Relaxed structures from a DFT study of a free-standing (11-20) film of 16 cation layers cut from wurtzite (P63mc) GaN; bare

They can include metastable forms, forms that only their symmetry keeps from distorting, and reference structures, such as a clean host or a free molecule. Many lattices were held, and may come from another functional. Learned potentials proposed many of the starting structures, and made any amorphous part.

A film (32 Ga and 32 N atoms), relaxed in r2SCAN+rVV10:
64
Lattice="5.1883 0 0 0 5.516 0 0 0 37.9" pbc="T T F"
N 1.941 1.834 7.005
N 4.535 3.703 7.005
Ga 0.126 2.031 7.22
Ga 2.72 3.506 7.221
Ga 2.596 0.915 8.558
N 4.546 0.928 8.599
Ga 0.002 4.622 8.558
N 1.952 4.608 8.599
N 1.964 1.84 10.195
Ga 0.008 1.854 10.215
Ga 2.602 3.682 10.215
N 4.558 3.697 10.195
Ga 2.6 0.93 11.787
N 4.554 0.929 11.793
Ga 0.006 4.606 11.787
N 1.96 4.607 11.794
Ga 0.009 1.85 13.384
N 1.962 1.848 13.383
Ga 2.603 3.686 13.384
N 4.557 3.688 13.382
Ga 2.604 0.928 14.973
N 4.558 0.928 14.973
Ga 0.01 4.607 14.973
N 1.963 4.606 14.974
Ga 0.012 1.848 16.564
N 1.965 1.848 16.564
Ga 2.606 3.686 16.564
N 4.559 3.686 16.564
Ga 2.607 0.929 18.154
N 4.561 0.929 18.155
Ga 0.013 4.607 18.154
N 1.967 4.607 18.154
Ga 0.014 1.849 19.745
N 1.968 1.849 19.745
Ga 2.608 3.687 19.745
N 4.562 3.687 19.745
Ga 2.609 0.93 21.336
N 4.562 0.93 21.336
Ga 0.015 4.608 21.335
N 1.968 4.608 21.336
Ga 0.014 1.85 22.927
N 1.968 1.851 22.926
Ga 2.609 3.688 22.927
N 4.562 3.688 22.926
Ga 2.609 0.931 24.516
N 4.562 0.932 24.517
Ga 0.015 4.61 24.515
N 1.968 4.609 24.517
Ga 0.011 1.851 26.113
N 1.966 1.853 26.106
Ga 2.606 3.691 26.113
N 4.56 3.69 26.106
Ga 2.608 0.928 27.685
N 4.563 0.942 27.704
Ga 0.013 4.616 27.685
N 1.969 4.602 27.704
Ga 0.005 1.868 29.342
N 1.956 1.855 29.3
Ga 2.6 3.677 29.342
N 4.55 3.69 29.301
Ga 2.724 0.753 30.679
Ga 0.13 4.793 30.68
N 4.539 0.949 30.895
N 1.945 4.597 30.894
